Relaxed point defects in CdCuAlS3 (C222)

Each is one defect in a periodic cell, named by the atoms that it adds and removes. Nearby atoms may have rearranged, and its site needn't be the most stable one. Unless it was free, the lattice is the bulk crystal's, which may come from another functional.

Al in place of one S atom (Al9Cd8Cu8S23, charge -3), loosely relaxed in r2SCAN:
48
Lattice="2.7123 -8.2815 5.4706 2.7123 -8.2815 -5.4706 8.1369 8.2815 0" pbc="T T T"
Al 3.956 -6.481 -4.269
S 9.399 -1.832 -4.098
S 6.663 -4.205 -4.021
Cd 9.369 0.743 -3.509
Cd 5.011 -8.21 -2.777
Al 8 -5.465 -2.666
Al 10.728 -2.903 -2.692
Al 5.436 -2.816 -2.668
Al 2.689 -5.32 -2.529
S 1.338 -1.764 -1.506
S 6.842 -1.515 -1.546
S 9.422 -4.23 -1.378
S 3.947 -10.067 -1.267
S 6.78 -6.724 -1.276
S 4.082 -3.987 -1.26
S 9.387 1.807 -1.131
Cu 8.027 -2.86 -0.119
Cd 5.423 -0.083 -0.116
Cd 10.786 0.023 -0.109
Cu 10.875 -5.453 -0.031
Cu 5.428 -5.365 -0.001
Cd 0.283 -0.192 0.044
Cu 5.274 5.272 0.006
Cu 5.403 -11.27 0.066
Cd 8.172 -8.302 0.075
Cu 2.684 -2.793 0.132
Cu 7.939 2.999 0.146
S 4.025 -6.654 1.343
S 9.396 -1.581 1.324
S 6.775 -9.944 1.386
S 9.572 -6.732 1.416
S 6.797 -4.125 1.392
S 4.095 -1.524 1.441
S 6.577 1.642 1.372
S 9.439 4.197 1.44
S 12.093 -4.119 1.465
Al 8.191 -5.453 2.641
Cd 5.372 -8.274 2.734
Al 2.666 -5.418 2.683
Al 5.412 -2.829 2.668
Al 10.717 -2.839 2.653
Cd 8.036 0.061 2.699
S 4.027 -4.073 3.946
S 6.843 -6.646 3.993
S 9.41 -4.121 4.015
S 9.5 1.607 3.979
S 6.733 -1.642 4.084
Cu 5.431 -5.348 5.245

Al in place of one S atom (Al9Cd8Cu8S23, charge +2, atomic moments summing to 0.6 μB), relaxed in r2SCAN:
48
Lattice="2.7123 -8.2815 5.4706 2.7123 -8.2815 -5.4706 8.1369 8.2815 0" pbc="T T T"
Cd 3.078 -8.196 -5.17
S 9.563 -1.672 -4.16
S 6.838 -4.059 -4.055
Cd 5.015 -8.643 -3.252
Al 4.955 -5.893 -3.337
Cd 8.125 -0.014 -2.889
Al 8.207 -5.418 -2.762
Al 5.454 -2.707 -2.778
Al 10.8 -2.907 -2.71
Al 1.946 -4.629 -2.017
S 6.626 -6.684 -1.69
S 4.19 -4.307 -1.607
S 4.04 -10.003 -1.359
S 9.497 -4.21 -1.373
S 1.293 -1.835 -1.416
S 6.797 -1.6 -1.398
S 9.536 1.57 -1.45
S 12.428 -6.752 -1.177
Cd 7.976 -8.302 -0.126
Cu 8.21 2.923 -0.13
Cu 5.388 -11.233 0.046
Cd 2.763 -8.296 -0.024
Cu 5.489 -5.51 0.033
Cu 10.866 -5.498 -0.009
Cu 2.623 -3.068 0.009
Cu 8.104 -2.938 -0.039
Cd 5.488 -0.017 0.069
S 4.132 -1.805 1.228
S 9.374 -6.725 1.257
S 9.369 -1.524 1.296
S 6.742 -9.913 1.353
S 4.071 -6.694 1.392
S 6.79 -4.196 1.374
S 12.062 -4.106 1.408
S 6.83 1.66 1.358
S 9.485 4.024 1.497
Al 10.639 -2.786 2.603
Al 8.112 -5.498 2.685
Al 5.436 -2.919 2.699
Cd 5.374 -8.347 2.806
Al 2.763 -5.502 2.813
Cd 8.191 0.097 2.852
S 9.446 -4.167 3.994
S 6.712 -1.608 4.042
S 6.824 -6.722 4.111
S 4.077 -4.14 4.089
Cu 5.64 -5.219 5.329
Cu 8.146 -2.838 5.379

Al in place of one S atom (Al9Cd8Cu8S23, charge -2, atomic moments summing to 0.5 μB), loosely relaxed in r2SCAN:
48
Lattice="2.7123 -8.2815 5.4706 2.7123 -8.2815 -5.4706 8.1369 8.2815 0" pbc="T T T"
Al 3.898 -6.499 -4.265
S 9.338 -1.861 -4.054
S 6.666 -4.198 -4.003
Cd 9.258 0.753 -3.495
Cd 5.253 -8.244 -2.981
Al 8.022 -5.464 -2.666
Al 10.731 -2.9 -2.679
Al 5.433 -2.787 -2.669
Al 2.636 -5.214 -2.585
S 6.868 -1.513 -1.556
S 1.315 -1.748 -1.489
S 3.974 -9.919 -1.384
S 12.284 -6.696 -1.407
S 9.433 -4.231 -1.36
S 6.735 -6.737 -1.331
S 4.084 -3.994 -1.291
S 9.421 1.848 -1.172
Cu 8.013 -2.872 -0.111
Cd 5.487 -0.084 -0.102
Cd 10.773 0.046 -0.085
Cu 5.347 -11.169 -0.003
Cd 8.127 -8.309 0.048
Cu 10.876 -5.463 -0.026
Cu 5.416 -5.379 -0.016
Cu 5.26 5.255 -0.012
Cu 2.66 -2.838 0.103
Cu 7.951 2.993 0.145
Cd 0.23 -0.342 0.201
S 9.38 -1.568 1.313
S 6.753 -9.934 1.385
S 9.524 -6.734 1.393
S 4.024 -6.643 1.355
S 6.791 -4.159 1.398
S 12.07 -4.052 1.414
S 4.15 -1.626 1.384
S 6.617 1.632 1.4
S 9.44 4.184 1.461
Cd 5.359 -8.275 2.739
Al 8.173 -5.468 2.666
Al 2.67 -5.425 2.711
Al 5.439 -2.872 2.71
Al 10.691 -2.815 2.658
Cd 8.089 0.076 2.749
S 6.832 -6.673 4.033
S 4.028 -4.1 4.015
S 9.41 -4.129 4.019
S 6.738 -1.635 4.087
Cu 5.498 -5.313 5.303

Al in place of one Cu atom (Al9Cd8Cu7S24, charge +2), loosely relaxed in r2SCAN:
48
Lattice="2.7123 -8.2815 5.4706 2.7123 -8.2815 -5.4706 8.1369 8.2815 0" pbc="T T T"
S 4.056 -6.677 -4.111
S 6.791 -4.145 -4.082
S 9.532 -1.647 -4.077
Cd 5.501 -8.245 -2.757
Al 2.766 -5.482 -2.709
Al 8.141 -5.425 -2.748
Al 5.447 -2.918 -2.737
Al 10.816 -2.926 -2.745
Cd 8.127 -0.024 -2.739
S 6.745 -12.418 -1.38
S 12.221 -6.672 -1.362
S 6.79 -6.615 -1.359
S 4.054 -4.135 -1.428
S 9.474 -4.147 -1.397
S 1.348 -1.654 -1.398
S 6.714 -1.63 -1.398
S 9.507 1.629 -1.391
S 4.07 -9.931 -1.322
Cd 8.195 -8.215 -0.059
Cu 8.148 -13.678 0.023
Al 5.421 -11.177 0.001
Cu 10.836 -5.397 -0.025
Cu 5.423 -5.333 -0.009
Cu 2.702 -2.916 -0.005
Cu 8.085 -2.901 -0.025
Cd 5.409 0.005 0.004
Cu 8.138 2.9 -0.005
Cu 5.462 5.365 0.005
Cd 8.136 8.242 -0.003
Cd 10.799 0.062 0.072
S 6.769 -9.922 1.317
S 9.49 -1.644 1.337
S 4.098 -12.427 1.372
S 4.063 -6.603 1.369
S 9.484 -6.641 1.383
S 6.763 -4.132 1.421
S 4.069 -1.655 1.375
S 6.761 1.633 1.361
S 9.49 4.14 1.408
Al 2.648 -5.466 2.707
Al 8.134 -5.408 2.729
Al 5.461 -2.81 2.718
Al 10.803 -2.819 2.74
Cd 8.113 -0.006 2.725
Cd 5.37 -8.231 2.778
S 9.513 -4.147 4.042
S 6.795 -6.636 4.091
S 6.772 -1.646 4.128

Al in place of one Cu atom (Al9Cd8Cu7S24, charge +1, atomic moments summing to 0.4 μB), loosely relaxed in r2SCAN:
48
Lattice="2.7123 -8.2815 5.4706 2.7123 -8.2815 -5.4706 8.1369 8.2815 0" pbc="T T T"
Cd 2.71 -8.254 -5.434
Cu 8.114 -2.87 -5.425
S 4.041 -6.607 -4.088
S 6.764 -4.137 -4.061
S 9.556 -1.64 -4.061
Cd 5.433 -8.265 -2.752
Al 2.697 -5.422 -2.708
Al 8.129 -5.415 -2.747
Al 5.403 -2.9 -2.74
Al 10.871 -2.917 -2.732
Cd 8.131 -0.02 -2.732
S 6.788 -6.634 -1.381
S 12.262 -6.599 -1.365
S 4.036 -4.124 -1.408
S 9.496 -4.148 -1.421
S 6.712 -1.632 -1.405
S 9.52 1.601 -1.365
S 4.155 -10.037 -1.283
S 1.309 -1.612 -1.349
Cu 8.16 -2.861 -0.057
Cu 8.138 -13.65 -0.007
Cd 2.73 -8.307 0.014
Cd 8.134 -8.259 -0.041
Cu 10.83 -5.386 -0.002
Cu 5.431 -5.344 -0.026
Cu 2.695 -2.881 0.004
Cd 5.419 0.032 -0.018
Cu 8.145 2.886 -0.019
Al 5.468 -11.497 0.056
S 6.732 -9.958 1.307
S 4.077 -6.646 1.323
S 6.847 -4.135 1.333
S 4.085 -1.607 1.342
S 9.472 -6.67 1.375
S 1.365 -4.152 1.39
S 9.476 -1.602 1.378
S 6.755 1.65 1.365
S 12.026 -4.137 1.565
Al 5.534 -2.797 2.603
Al 2.726 -5.44 2.673
Al 8.129 -5.419 2.719
Cd 5.373 -8.267 2.753
Cd 8.136 0.064 2.756
Al 10.704 -2.797 2.856
S 4.203 -4.138 3.893
S 6.781 -6.647 4.071
S 9.419 -4.157 4.123
S 6.775 -1.616 4.092

Al in place of one Cd atom (Al9Cd7Cu8S24, charge +1), relaxed in r2SCAN:
48
Lattice="2.7123 -8.2815 5.4706 2.7123 -8.2815 -5.4706 8.1369 8.2815 0" pbc="T T T"
Al 2.712 -8.279 -5.458
S 3.946 -6.807 -4.207
S 9.62 -1.475 -4.211
S 6.778 -4.142 -4.08
Cd 5.472 -8.311 -2.752
Al 2.667 -5.447 -2.768
Al 8.145 -5.414 -2.751
Al 10.893 -2.836 -2.768
Cd 8.093 0.034 -2.755
Al 5.42 -2.863 -2.749
S 4.029 -4.156 -1.46
S 9.536 -4.128 -1.458
S 4.056 -9.9 -1.384
S 6.768 -6.621 -1.404
S 6.8 -1.656 -1.405
S 9.508 1.618 -1.38
S 12.327 -6.809 -1.245
S 1.235 -1.473 -1.239
Cu 8.118 -13.707 0.016
Cu 5.412 -11.178 -0.001
Cd 2.714 -8.282 0.008
Cd 8.08 -8.257 0.007
Cu 5.402 -5.353 -0.006
Cu 10.892 -5.383 -0.019
Cu 2.686 -2.91 -0.014
Cu 8.159 -2.932 -0.008
Cd 5.487 -0.023 0.007
Cu 8.147 2.899 -0.001
Cu 5.439 5.42 0.02
S 9.458 -6.615 1.344
S 4.106 -1.662 1.344
S 6.767 -9.906 1.395
S 4.056 -6.652 1.382
S 1.375 -4.184 1.44
S 6.781 -4.142 1.41
S 12.189 -4.097 1.442
S 9.506 -1.631 1.379
S 6.799 1.624 1.397
Al 8.143 -5.398 2.741
Al 5.422 -2.879 2.739
Cd 5.459 -8.24 2.767
Al 2.746 -5.452 2.775
Al 10.818 -2.824 2.775
Cd 8.103 -0.042 2.765
S 6.849 -6.645 4.13
S 4.065 -4.151 4.085
S 9.501 -4.126 4.085
S 6.716 -1.637 4.131

Cd in place of one Cu atom (Al20Cd21Cu19S60, charge +1), relaxed in r2SCAN:
120
Lattice="-2.7123 -8.2815 -10.9412 -2.7123 8.2815 -10.9412 10.8492 0 -10.9412" pbc="T T T"
S 4.079 1.617 -28.696
Cd 5.433 -0.021 -27.344
S 6.788 -4.128 -25.958
S 4.051 -1.645 -26.015
S 1.333 1.632 -25.979
S 6.745 1.66 -26.003
Al 5.369 -2.886 -24.682
Cd 2.707 -0.002 -24.619
Al 5.421 2.881 -24.619
S 6.644 -1.497 -23.386
S 4.068 -4.141 -23.307
S -1.32 1.624 -23.257
S 4.069 1.658 -23.27
S 6.781 4.146 -23.299
S 1.349 -1.64 -23.249
Cu 5.391 -5.417 -21.914
Cu 2.718 -2.914 -21.884
Cd 0.012 -0.01 -21.876
Cu 2.704 2.918 -21.885
Cu 8.136 2.923 -21.881
Cu 5.425 5.375 -21.886
Cd 5.352 0.065 -21.833
S 1.366 -4.132 -20.467
S -1.334 -1.637 -20.512
S 4.089 -1.646 -20.501
S -4.097 1.645 -20.5
S 1.34 1.641 -20.516
S 6.757 1.661 -20.513
S 4.065 4.148 -20.479
S 6.8 6.648 -20.515
S 6.678 -4.242 -20.36
Al 2.706 -5.422 -19.15
Al 0.005 -2.858 -19.152
Al 2.705 5.418 -19.157
Al 8.136 5.423 -19.154
Cd 5.421 8.272 -19.151
Al 8.157 -5.466 -19.079
Al 5.375 -2.841 -19.08
Cd -2.694 -0.002 -19.149
Cd 2.702 0.011 -19.14
Cd 8.078 0.076 -19.071
Al 0.014 2.859 -19.143
Al 5.414 2.886 -19.146
S 4.053 -4.153 -17.802
S -1.344 -4.135 -17.829
S -4.084 -1.632 -17.797
S 1.342 -1.636 -17.785
S 6.758 -1.636 -17.765
S -1.341 1.648 -17.788
S 4.093 1.639 -17.789
S 1.364 4.138 -17.827
S 6.78 4.148 -17.833
S 4.035 6.644 -17.798
Cu 0.007 -5.381 -16.427
Cu 5.421 -5.383 -16.397
Cu -2.707 -2.904 -16.435
Cu 2.713 -2.899 -16.412
Cu 8.134 -2.905 -16.39
Cd 0.015 0.017 -16.432
Cd 5.412 0.015 -16.393
Cu -2.702 2.918 -16.409
Cu 2.715 2.903 -16.413
Cu 8.129 2.917 -16.417
Cu 0.032 5.361 -16.391
Cu 5.396 5.361 -16.438
Cd 2.714 8.278 -16.413
S -1.332 -1.634 -15.06
S 1.374 -4.152 -15.021
S 6.771 -4.135 -14.997
S 4.086 -1.634 -15.04
S 9.511 -1.631 -15.03
S 1.335 1.64 -15.039
S 6.768 1.645 -15.039
S -1.353 4.149 -14.995
S 4.066 4.138 -15
S 1.394 6.644 -15.029
Cd -2.65 0.079 -13.755
Al -2.727 -5.466 -13.748
Al 2.722 -5.421 -13.675
Al 5.422 -2.858 -13.673
Al 0.052 -2.839 -13.744
Cd 2.726 0.012 -13.684
Cd 8.124 -0.002 -13.674
Al 0.015 2.888 -13.682
Al 5.415 2.859 -13.684
Al -2.709 5.423 -13.673
Al 2.724 5.417 -13.67
Cd 0.009 8.271 -13.674
S -1.249 -4.242 -12.466
S 4.061 -4.132 -12.358
S 1.336 -1.642 -12.325
S 6.76 -1.637 -12.313
S 4.088 1.644 -12.311
S 9.527 1.646 -12.326
S -1.333 1.666 -12.315
S 1.363 4.149 -12.348
S -1.373 6.647 -12.311
Cd 0.071 0.069 -10.993
Cu 0.043 -5.416 -10.91
Cd -2.712 -2.874 -10.944
Cu 2.709 -2.908 -10.945
Cd 5.415 -0.008 -10.95
Cu 2.723 2.919 -10.94
Cu 0 5.375 -10.939
Cd -2.71 8.278 -10.941
S 4.08 -1.639 -9.577
S 6.748 1.624 -9.569
S 1.358 1.658 -9.556
S 1.362 -4.138 -9.52
S -1.355 4.145 -9.527
S -1.218 -1.498 -9.442
Cd 2.722 -0.002 -8.207
Al 0.006 2.88 -8.207
Al 0.059 -2.884 -8.146
S -1.36 -4.127 -6.87
S 1.378 -1.644 -6.813
S 4.094 1.633 -6.847
S -1.319 1.659 -6.825
Cd -0.006 -0.021 -5.482
S 1.35 1.615 -4.13

One Cu vacancy (Al20Cd20Cu19S60, charge -1), relaxed in r2SCAN:
119
Lattice="-2.7123 -8.2815 -10.9412 -2.7123 8.2815 -10.9412 10.8492 0 -10.9412" pbc="T T T"
S 4.095 1.633 -28.718
Cd 5.425 -0.001 -27.346
S 4.07 -1.644 -26.004
S 1.334 1.627 -25.971
S 6.767 1.631 -25.971
S 6.778 -4.141 -25.95
Al 5.436 -2.838 -24.624
Cd 2.728 -0.009 -24.615
Al 5.426 2.851 -24.612
S 6.81 -6.621 -23.26
S 4.08 -4.138 -23.302
S 6.769 -1.685 -23.264
S 6.787 4.13 -23.291
S 1.341 -1.644 -23.249
S -1.34 1.643 -23.25
S 4.095 1.627 -23.244
Cu 5.457 -5.341 -21.852
Cu 2.729 -2.913 -21.877
Cd 5.461 -0.06 -21.92
Cd -0.001 0 -21.888
Cu 2.711 2.897 -21.882
Cu 5.429 5.37 -21.885
S 1.358 -4.143 -20.467
S 6.792 -4.097 -20.451
S -1.337 -1.636 -20.504
S 4.095 -1.64 -20.495
S 1.329 1.638 -20.503
S 6.754 1.607 -20.506
S 4.07 4.137 -20.471
S 6.806 6.649 -20.515
Al 8.106 -5.372 -19.157
Cd 8.167 -0.052 -19.167
Cd -2.729 0.016 -19.154
Cd 2.725 -0.004 -19.153
Al 5.432 2.849 -19.158
Al 2.712 5.413 -19.151
Al 8.135 5.414 -19.151
Cd 5.433 -8.27 -19.145
Al 2.719 -5.417 -19.144
Al 0.001 -2.868 -19.145
Al 5.439 -2.894 -19.143
Al -0.01 2.874 -19.149
S -1.355 -4.15 -17.833
S 4.058 -4.148 -17.81
S -4.091 -1.641 -17.792
S 1.336 -1.636 -17.789
S 6.752 -1.639 -17.767
S -1.335 1.64 -17.783
S 4.091 1.64 -17.785
S 1.361 4.137 -17.826
S 6.777 4.134 -17.834
S 4.045 6.645 -17.794
Cu 0.003 -5.388 -16.414
Cu 5.424 -5.387 -16.405
Cu -2.71 -2.909 -16.417
Cu 2.712 -2.902 -16.41
Cu 8.135 -2.91 -16.401
Cd -0.005 -0.001 -16.409
Cd 5.428 0 -16.407
Cu -2.712 2.905 -16.405
Cu 2.713 2.899 -16.409
Cu 8.138 2.904 -16.414
Cu 0.014 5.362 -16.395
Cu 5.411 5.361 -16.423
Cd 2.713 8.278 -16.409
S -1.327 -1.64 -15.05
S 1.369 -4.149 -15.009
S 6.781 -4.149 -14.987
S 4.088 -1.635 -15.029
S 9.517 -1.641 -15.027
S 1.334 1.64 -15.035
S 6.761 1.638 -15.036
S -1.351 4.134 -14.986
S 4.065 4.136 -14.993
S 1.382 6.645 -15.025
Cd -0.006 -8.271 -13.674
Al -2.678 -5.372 -13.664
Al 2.709 -5.417 -13.676
Al -0.012 -2.894 -13.675
Al 5.424 -2.867 -13.674
Cd -2.743 -0.049 -13.652
Cd 2.7 -0.003 -13.662
Cd 8.158 0.016 -13.663
Al -0.005 2.85 -13.661
Al 5.438 2.874 -13.67
Al -2.709 5.413 -13.668
Al 2.715 5.412 -13.668
S -1.364 -4.1 -12.368
S 4.068 -4.143 -12.352
S 1.331 -1.64 -12.323
S 6.762 -1.635 -12.315
S -1.329 1.609 -12.315
S 4.097 1.64 -12.316
S 1.357 4.136 -12.349
S -1.379 6.648 -12.304
Cu -0.028 -5.344 -10.967
Cd -2.711 -8.251 -10.939
Cu 2.697 -2.912 -10.94
Cd -0.038 -0.059 -10.9
Cd 5.427 0.002 -10.929
Cu -2.712 2.872 -10.939
Cu 2.714 2.897 -10.935
Cu -0.003 5.369 -10.934
S -1.381 -6.622 -9.561
S -1.342 -1.685 -9.555
S 4.086 -1.643 -9.569
S 1.33 1.626 -9.576
S 6.768 1.645 -9.572
S 1.347 -4.139 -9.518
S -1.361 4.13 -9.528
Al -0.009 -2.838 -8.196
Cd 2.699 -0.008 -8.202
Al -0.001 2.849 -8.207
S -1.352 -4.14 -6.87
S 4.094 1.628 -6.85
S 1.356 -1.644 -6.815
S -1.343 1.63 -6.85
Cd -0.002 -0.002 -5.474
S 1.332 1.631 -4.103
